Relaxed structures from a DFT study of the Σ21 (541)[-111] symmetric tilt grain boundary in fcc Rh

They can include metastable forms and reference structures, such as a clean host or a free molecule. Learned potentials proposed many of the starting structures, and made any amorphous part.

One form of the boundary (Rh80), relaxed in r2SCAN:
80
Lattice="6.5829 0 0 0 7.1103 0 0 0 24.0687" pbc="T T T"
Rh 2.202 0.521 0.396
Rh 0.002 2.018 0.679
Rh 4.394 3.553 0.899
Rh 2.168 5.102 1.133
Rh 0.003 6.609 1.547
Rh 4.409 1.004 1.882
Rh 2.194 2.52 2.122
Rh 6.569 4.083 2.33
Rh 4.346 5.609 2.501
Rh 2.224 0.03 3.088
Rh 0.004 1.468 3.409
Rh 4.393 3.033 3.551
Rh 2.215 4.6 3.662
Rh 4.424 0.681 4.887
Rh 2.205 2.074 4.887
Rh 0.062 3.671 4.887
Rh 4.661 5.266 4.887
Rh 0.459 6.332 4.887
Rh 2.215 4.6 6.111
Rh 4.393 3.033 6.223
Rh 0.004 1.468 6.365
Rh 2.224 0.03 6.686
Rh 4.346 5.609 7.273
Rh 6.569 4.083 7.444
Rh 2.194 2.52 7.652
Rh 4.409 1.004 7.892
Rh 0.003 6.609 8.227
Rh 2.168 5.102 8.64
Rh 4.394 3.553 8.875
Rh 0.002 2.018 9.095
Rh 2.202 0.521 9.378
Rh 4.388 6.104 9.802
Rh 0.004 4.581 10.056
Rh 2.194 3.043 10.302
Rh 4.394 1.52 10.558
Rh 0 0 10.904
Rh 2.189 5.59 11.25
Rh 4.389 4.067 11.506
Rh 6.579 2.529 11.753
Rh 2.195 1.006 12.006
Rh 4.381 6.59 12.43
Rh 6.581 5.093 12.713
Rh 2.189 3.557 12.934
Rh 4.415 2.009 13.168
Rh 6.58 0.502 13.581
Rh 2.174 6.106 13.916
Rh 4.388 4.59 14.156
Rh 0.014 3.027 14.364
Rh 2.237 1.502 14.535
Rh 4.359 7.08 15.122
Rh 6.579 5.643 15.443
Rh 2.189 4.078 15.586
Rh 4.368 2.51 15.697
Rh 6.124 0.778 16.921
Rh 1.922 1.844 16.921
Rh 6.52 3.44 16.921
Rh 4.378 5.037 16.921
Rh 2.159 6.429 16.921
Rh 4.368 2.51 18.146
Rh 2.189 4.078 18.257
Rh 6.579 5.643 18.399
Rh 4.359 7.08 18.72
Rh 2.237 1.502 19.308
Rh 0.014 3.027 19.479
Rh 4.388 4.59 19.687
Rh 2.174 6.106 19.926
Rh 6.58 0.502 20.261
Rh 4.415 2.009 20.675
Rh 2.189 3.557 20.909
Rh 6.581 5.093 21.13
Rh 4.381 6.59 21.412
Rh 2.195 1.006 21.836
Rh 6.579 2.529 22.09
Rh 4.389 4.067 22.337
Rh 2.189 5.59 22.592
Rh 0 0 22.938
Rh 4.394 1.52 23.285
Rh 2.194 3.043 23.54
Rh 0.004 4.581 23.787
Rh 4.388 6.104 24.041

One form of the boundary (Rh82), relaxed in r2SCAN:
82
Lattice="6.5829 0 0 0 7.1103 0 0 0 24.6874" pbc="T T T"
Rh 5.479 5.584 0.276
Rh 3.291 0 0.604
Rh 1.104 1.526 0.933
Rh 5.489 3.052 1.211
Rh 3.281 4.571 1.456
Rh 1.088 6.102 1.713
Rh 5.5 0.524 2.133
Rh 3.303 2.032 2.39
Rh 1.087 3.545 2.653
Rh 5.468 5.098 2.911
Rh 3.287 6.637 3.165
Rh 1.116 1.02 3.604
Rh 5.491 2.52 3.889
Rh 3.272 4.034 4.08
Rh 1.068 5.589 4.286
Rh 5.566 0.05 4.86
Rh 3.312 1.532 5.116
Rh 1.074 2.995 5.383
Rh 5.462 4.577 5.503
Rh 3.285 6.105 5.605
Rh 1.23 0.671 6.776
Rh 5.47 2.049 6.776
Rh 3.294 3.634 6.776
Rh 1.082 5.203 6.776
Rh 3.285 6.105 7.947
Rh 5.462 4.577 8.049
Rh 1.074 2.995 8.169
Rh 3.312 1.532 8.436
Rh 5.566 0.05 8.692
Rh 1.068 5.589 9.266
Rh 3.272 4.034 9.473
Rh 5.491 2.52 9.663
Rh 1.116 1.02 9.948
Rh 3.287 6.637 10.387
Rh 5.468 5.098 10.641
Rh 1.087 3.545 10.899
Rh 3.303 2.032 11.162
Rh 5.5 0.524 11.419
Rh 1.088 6.102 11.839
Rh 3.281 4.571 12.096
Rh 5.489 3.052 12.341
Rh 1.104 1.526 12.619
Rh 3.291 0 12.948
Rh 5.479 5.584 13.276
Rh 1.094 4.059 13.555
Rh 3.302 2.539 13.8
Rh 5.495 1.008 14.057
Rh 1.083 6.586 14.477
Rh 3.28 5.078 14.734
Rh 5.496 3.566 14.997
Rh 1.115 2.013 15.255
Rh 3.296 0.474 15.509
Rh 5.467 6.09 15.948
Rh 1.092 4.591 16.232
Rh 3.311 3.076 16.423
Rh 5.515 1.521 16.63
Rh 1.017 7.06 17.203
Rh 3.271 5.578 17.459
Rh 5.509 4.115 17.726
Rh 1.121 2.533 17.847
Rh 3.298 1.005 17.949
Rh 5.501 1.907 19.12
Rh 3.289 3.477 19.12
Rh 1.113 5.062 19.12
Rh 5.353 6.439 19.12
Rh 3.298 1.005 20.29
Rh 1.121 2.533 20.393
Rh 5.509 4.115 20.513
Rh 3.271 5.578 20.78
Rh 1.017 7.06 21.036
Rh 5.515 1.521 21.61
Rh 3.311 3.076 21.816
Rh 1.092 4.591 22.007
Rh 5.467 6.09 22.292
Rh 3.296 0.474 22.73
Rh 1.115 2.013 22.984
Rh 5.496 3.566 23.243
Rh 3.28 5.078 23.506
Rh 1.083 6.586 23.763
Rh 5.495 1.008 24.182
Rh 3.302 2.539 24.44
Rh 1.094 4.059 24.685

One form of the boundary (Rh162), relaxed in r2SCAN:
162
Lattice="6.5829 7.1103 0 -6.5829 7.1103 0 0 0 24.3823" pbc="T T T"
Rh -5.486 7.361 0.195
Rh 1.099 7.373 0.21
Rh -1.116 1.781 0.469
Rh -1.091 8.895 0.468
Rh -3.288 10.427 0.766
Rh 3.3 10.423 0.818
Rh 1.104 4.836 1.146
Rh 1.112 11.941 1.133
Rh -1.095 6.333 1.412
Rh 5.485 6.34 1.43
Rh -3.291 7.866 1.626
Rh 3.278 7.897 1.676
Rh 1.065 2.304 1.86
Rh 1.097 9.435 1.896
Rh -1.081 3.815 2.363
Rh -1.082 10.922 2.37
Rh -3.271 5.302 2.623
Rh 3.303 5.327 2.636
Rh -5.48 6.84 2.839
Rh 1.084 6.842 2.847
Rh -1.124 1.279 3.064
Rh -1.114 8.382 3.051
Rh -3.354 9.922 3.24
Rh 3.362 9.951 3.574
Rh 1.148 11.451 3.827
Rh 1.115 4.352 3.877
Rh -1.092 12.923 4.143
Rh -1.112 5.777 4.167
Rh -3.306 7.327 4.264
Rh 3.284 7.385 4.284
Rh 1.09 1.81 4.375
Rh 1.106 8.907 4.381
Rh -0.878 3.487 5.58
Rh -3.308 4.822 5.58
Rh 3.323 5.004 5.58
Rh -5.477 6.426 5.58
Rh 1.119 6.431 5.58
Rh -1.05 7.989 5.58
Rh 5.48 8.012 5.58
Rh -3.016 9.572 5.58
Rh -0.666 10.65 5.58
Rh 1.09 1.81 6.786
Rh 1.106 8.907 6.779
Rh -3.306 7.327 6.896
Rh 3.284 7.385 6.876
Rh -1.112 5.777 6.993
Rh -1.092 12.923 7.017
Rh 1.115 4.352 7.284
Rh 1.148 11.451 7.334
Rh 3.362 9.951 7.586
Rh -3.354 9.922 7.921
Rh -1.124 1.279 8.096
Rh -1.114 8.382 8.11
Rh -5.48 6.84 8.322
Rh 1.084 6.842 8.314
Rh -3.271 5.302 8.538
Rh 3.303 5.327 8.525
Rh -1.081 3.815 8.798
Rh -1.082 10.922 8.791
Rh 1.065 2.304 9.301
Rh 1.097 9.435 9.265
Rh -3.291 7.866 9.534
Rh 3.278 7.897 9.485
Rh -1.095 6.333 9.748
Rh 5.485 6.34 9.73
Rh 1.104 4.836 10.015
Rh 1.112 11.941 10.027
Rh 3.3 10.423 10.343
Rh -3.288 10.427 10.394
Rh -1.116 1.781 10.691
Rh -1.091 8.895 10.692
Rh -5.486 7.361 10.965
Rh 1.099 7.373 10.95
Rh -3.28 5.834 11.21
Rh 3.29 5.846 11.202
Rh -1.093 4.316 11.464
Rh -1.083 11.434 11.459
Rh 1.083 2.787 11.893
Rh 1.093 9.905 11.887
Rh -3.29 8.375 12.15
Rh 3.28 8.387 12.142
Rh -1.099 6.848 12.402
Rh 5.486 6.86 12.386
Rh 1.091 5.325 12.659
Rh 1.116 12.44 12.66
Rh -3.3 3.798 13.009
Rh 3.288 3.794 12.958
Rh -1.112 2.279 13.325
Rh -1.104 9.384 13.337
Rh -5.485 7.88 13.621
Rh 1.095 7.888 13.604
Rh 3.291 6.355 13.817
Rh -3.278 6.324 13.867
Rh -1.097 4.786 14.087
Rh -1.065 11.917 14.051
Rh 1.082 3.299 14.561
Rh 1.081 10.406 14.554
Rh -3.303 8.894 14.827
Rh 3.271 8.918 14.814
Rh -1.084 7.379 15.038
Rh 5.48 7.381 15.03
Rh 1.114 5.839 15.242
Rh 1.124 12.942 15.255
Rh 3.354 4.299 15.431
Rh -3.362 4.269 15.765
Rh -1.148 2.769 16.018
Rh -1.115 9.869 16.068
Rh 1.092 1.298 16.335
Rh 1.112 8.444 16.358
Rh -3.284 6.835 16.476
Rh 3.306 6.894 16.455
Rh -1.106 5.314 16.573
Rh -1.09 12.411 16.566
Rh 0.666 3.57 17.771
Rh 3.016 4.648 17.771
Rh -5.48 6.209 17.771
Rh 1.05 6.232 17.771
Rh -1.119 7.789 17.771
Rh 5.477 7.795 17.771
Rh -3.323 9.216 17.771
Rh 3.308 9.398 17.771
Rh 0.878 10.734 17.771
Rh -1.106 5.314 18.97
Rh -1.09 12.411 18.977
Rh -3.284 6.835 19.067
Rh 3.306 6.894 19.088
Rh 1.092 1.298 19.208
Rh 1.112 8.444 19.185
Rh -1.148 2.769 19.525
Rh -1.115 9.869 19.475
Rh -3.362 4.269 19.778
Rh 3.354 4.299 20.112
Rh 1.114 5.839 20.301
Rh 1.124 12.942 20.288
Rh -1.084 7.379 20.505
Rh 5.48 7.381 20.513
Rh -3.303 8.894 20.716
Rh 3.271 8.918 20.729
Rh 1.082 3.299 20.982
Rh 1.081 10.406 20.989
Rh -1.097 4.786 21.456
Rh -1.065 11.917 21.492
Rh -3.278 6.324 21.676
Rh 3.291 6.355 21.725
Rh -5.485 7.88 21.921
Rh 1.095 7.888 21.939
Rh -1.112 2.279 22.218
Rh -1.104 9.384 22.206
Rh -3.3 3.798 22.534
Rh 3.288 3.794 22.585
Rh 1.091 5.325 22.884
Rh 1.116 12.44 22.883
Rh -1.099 6.848 23.141
Rh 5.486 6.86 23.156
Rh -3.29 8.375 23.393
Rh 3.28 8.387 23.401
Rh 1.083 2.787 23.65
Rh 1.093 9.905 23.655
Rh -1.093 4.316 24.079
Rh -1.083 11.434 24.084
Rh -3.28 5.834 24.333
Rh 3.29 5.846 24.341

One form of the boundary (Rh82), relaxed in r2SCAN:
82
Lattice="6.5829 0 0 0 7.1103 0 0 0 24.6907" pbc="T T T"
Rh 5.118 4.985 0.007
Rh 2.919 6.517 0.281
Rh 0.72 0.922 0.583
Rh 5.116 2.452 0.877
Rh 2.915 3.981 1.135
Rh 0.72 5.515 1.45
Rh 5.117 7.039 1.757
Rh 2.915 1.43 2.041
Rh 0.717 2.943 2.319
Rh 5.11 4.492 2.626
Rh 2.92 6.03 2.898
Rh 0.724 0.408 3.294
Rh 5.13 1.958 3.551
Rh 2.937 3.483 3.714
Rh 0.744 4.952 4.036
Rh 5.083 6.521 4.382
Rh 2.913 0.914 4.738
Rh 0.745 2.5 4.994
Rh 5.196 4.032 5.347
Rh 2.853 5.455 5.479
Rh 0.469 6.497 6.014
Rh 5.187 1.463 6.146
Rh 3.018 3.076 6.206
Rh 1.535 1.234 7.167
Rh 3.714 6.732 7.384
Rh 5.797 5.069 7.628
Rh 1.4 3.696 7.996
Rh 3.765 2.079 8.36
Rh 5.91 0.587 8.514
Rh 1.465 6.195 8.728
Rh 3.659 4.657 9.057
Rh 5.869 3.139 9.407
Rh 1.468 1.64 9.744
Rh 3.646 0.054 10.004
Rh 5.85 5.665 10.275
Rh 1.477 4.177 10.582
Rh 3.663 2.64 10.884
Rh 5.85 1.105 11.17
Rh 1.463 6.699 11.457
Rh 3.664 5.171 11.761
Rh 5.859 3.655 12.047
Rh 1.465 2.125 12.352
Rh 3.664 0.593 12.627
Rh 5.862 6.189 12.929
Rh 1.467 4.658 13.222
Rh 3.668 3.129 13.48
Rh 5.863 1.595 13.796
Rh 1.466 0.071 14.102
Rh 3.668 5.681 14.387
Rh 5.866 4.167 14.664
Rh 1.473 2.618 14.972
Rh 3.663 1.081 15.243
Rh 5.859 6.703 15.639
Rh 1.453 5.152 15.897
Rh 3.646 3.628 16.059
Rh 5.839 2.159 16.381
Rh 1.5 0.589 16.728
Rh 3.67 6.196 17.083
Rh 5.838 4.611 17.339
Rh 1.387 3.078 17.692
Rh 3.729 1.655 17.824
Rh 6.114 0.613 18.359
Rh 1.396 5.647 18.491
Rh 3.565 4.034 18.552
Rh 5.047 5.876 19.512
Rh 2.869 0.379 19.729
Rh 0.786 2.041 19.973
Rh 5.183 3.415 20.342
Rh 2.818 5.031 20.705
Rh 0.673 6.523 20.859
Rh 5.118 0.916 21.074
Rh 2.924 2.453 21.403
Rh 0.714 3.971 21.752
Rh 5.115 5.47 22.089
Rh 2.937 7.056 22.35
Rh 0.733 1.445 22.62
Rh 5.106 2.933 22.927
Rh 2.92 4.47 23.23
Rh 0.733 6.005 23.515
Rh 5.12 0.411 23.802
Rh 2.919 1.939 24.106
Rh 0.724 3.456 24.392

The cleaved cell (Rh82, net moment 0.3 μB), relaxed in r2SCAN with forces of up to 0.12 eV/Å left:
82
Lattice="6.5829 0 0 0 7.1103 0 0 0 37.6874" pbc="T T F"
Rh 3.356 6.029 6.969
Rh 5.515 4.539 7.258
Rh 1.102 3.028 7.515
Rh 3.294 1.447 7.763
Rh 5.496 7.048 8.034
Rh 1.117 5.54 8.293
Rh 3.3 3.962 8.551
Rh 5.501 2.453 8.84
Rh 1.092 0.94 9.104
Rh 3.284 6.543 9.455
Rh 5.495 5.023 9.781
Rh 1.105 3.509 10.049
Rh 3.313 1.999 10.332
Rh 5.516 0.476 10.625
Rh 1.116 6.061 10.952
Rh 3.298 4.524 11.234
Rh 5.503 3.01 11.515
Rh 1.113 1.48 11.783
Rh 3.303 7.051 12.05
Rh 5.491 5.528 12.392
Rh 1.108 4.001 12.679
Rh 3.311 2.472 12.945
Rh 5.497 0.943 13.224
Rh 1.094 6.527 13.576
Rh 3.297 5.016 13.857
Rh 5.514 3.508 14.149
Rh 1.126 1.962 14.413
Rh 3.306 0.423 14.654
Rh 5.491 6.029 15.089
Rh 1.115 4.544 15.372
Rh 3.318 3.02 15.572
Rh 5.527 1.448 15.809
Rh 1.07 7.036 16.286
Rh 3.287 5.539 16.569
Rh 5.513 4.046 16.829
Rh 1.127 2.499 17.002
Rh 3.31 0.956 17.116
Rh 5.428 6.473 17.983
Rh 1.133 5.08 18.214
Rh 5.49 1.923 18.306
Rh 3.297 3.491 18.27
Rh 3.252 1.074 19.456
Rh 1.105 2.598 19.54
Rh 5.512 4.242 19.598
Rh 3.262 5.645 19.91
Rh 0.968 7.101 20.14
Rh 5.491 1.584 20.763
Rh 3.304 3.149 20.96
Rh 1.084 4.657 21.161
Rh 5.455 6.154 21.461
Rh 3.288 0.527 21.895
Rh 1.106 2.069 22.115
Rh 5.496 3.636 22.369
Rh 3.279 5.139 22.655
Rh 1.078 6.642 22.921
Rh 5.49 1.061 23.318
Rh 3.296 2.599 23.576
Rh 1.09 4.113 23.838
Rh 5.466 5.631 24.134
Rh 3.275 0.046 24.485
Rh 1.086 1.565 24.749
Rh 5.479 3.102 25.04
Rh 3.279 4.627 25.322
Rh 1.085 6.15 25.594
Rh 5.48 0.578 25.935
Rh 3.286 2.104 26.197
Rh 1.088 3.622 26.467
Rh 5.484 5.16 26.754
Rh 3.296 6.68 27.074
Rh 1.099 1.091 27.364
Rh 5.48 2.61 27.661
Rh 3.283 4.12 27.932
Rh 1.068 5.645 28.216
Rh 5.461 0.037 28.603
Rh 3.287 1.547 28.868
Rh 1.091 3.06 29.146
Rh 5.488 4.636 29.414
Rh 3.281 6.148 29.664
Rh 1.078 0.54 29.931
Rh 5.474 2.125 30.195
Rh 3.301 3.637 30.451
Rh 1.141 5.126 30.718

The cleaved cell (Rh82, net moment 5.4 μB), relaxed in r2SCAN with forces of up to 0.11 eV/Å left:
82
Lattice="6.5829 0 0 0 7.1103 0 0 0 37.6874" pbc="T T F"
Rh 3.336 3.718 6.973
Rh 5.494 2.226 7.247
Rh 1.078 0.701 7.5
Rh 3.263 6.23 7.753
Rh 5.48 4.732 8.046
Rh 1.105 3.224 8.282
Rh 3.283 1.64 8.53
Rh 5.476 0.125 8.819
Rh 1.065 5.734 9.128
Rh 3.265 4.228 9.474
Rh 5.486 2.711 9.758
Rh 1.085 1.181 10.027
Rh 3.286 6.784 10.312
Rh 5.483 5.264 10.656
Rh 1.103 3.742 10.939
Rh 3.285 2.199 11.204
Rh 5.474 0.684 11.475
Rh 1.084 6.264 11.81
Rh 3.281 4.732 12.096
Rh 5.481 3.215 12.365
Rh 1.08 1.674 12.645
Rh 3.277 0.145 12.912
Rh 5.463 5.733 13.274
Rh 1.084 4.228 13.569
Rh 3.283 2.699 13.821
Rh 5.502 1.164 14.078
Rh 1.089 6.76 14.47
Rh 3.272 5.25 14.774
Rh 5.489 3.748 15.043
Rh 1.108 2.18 15.279
Rh 3.311 0.636 15.471
Rh 5.455 6.253 15.972
Rh 1.083 4.79 16.28
Rh 3.294 3.241 16.451
Rh 5.464 1.684 16.602
Rh 3.246 5.679 17.621
Rh 0.693 7.095 17.702
Rh 1.056 2.667 17.83
Rh 5.487 4.282 17.813
Rh 3.072 1.098 17.875
Rh 5.484 1.792 19.049
Rh 3.311 3.4 19.133
Rh 1.126 4.93 19.275
Rh 5.486 6.359 19.592
Rh 3.353 0.789 20.226
Rh 1.137 2.339 20.374
Rh 5.506 3.88 20.593
Rh 3.297 5.396 20.856
Rh 1.107 6.898 21.137
Rh 5.536 1.292 21.574
Rh 3.324 2.853 21.818
Rh 1.123 4.379 22.044
Rh 5.506 5.872 22.331
Rh 3.315 0.281 22.725
Rh 1.131 1.815 22.968
Rh 5.524 3.349 23.26
Rh 3.317 4.866 23.54
Rh 1.111 6.376 23.823
Rh 5.51 0.795 24.174
Rh 3.32 2.322 24.448
Rh 1.126 3.842 24.72
Rh 5.503 5.371 25.014
Rh 3.313 6.899 25.349
Rh 1.125 1.316 25.614
Rh 5.519 2.852 25.901
Rh 3.315 4.38 26.165
Rh 1.114 5.895 26.448
Rh 5.522 0.322 26.778
Rh 3.334 1.848 27.054
Rh 1.13 3.371 27.345
Rh 5.506 4.877 27.643
Rh 3.315 6.388 27.937
Rh 1.11 0.804 28.222
Rh 5.496 2.318 28.588
Rh 3.317 3.82 28.848
Rh 1.121 5.332 29.132
Rh 5.522 6.911 29.421
Rh 3.319 1.313 29.654
Rh 1.117 2.817 29.918
Rh 5.505 4.395 30.181
Rh 3.335 5.91 30.444
Rh 1.172 0.29 30.715
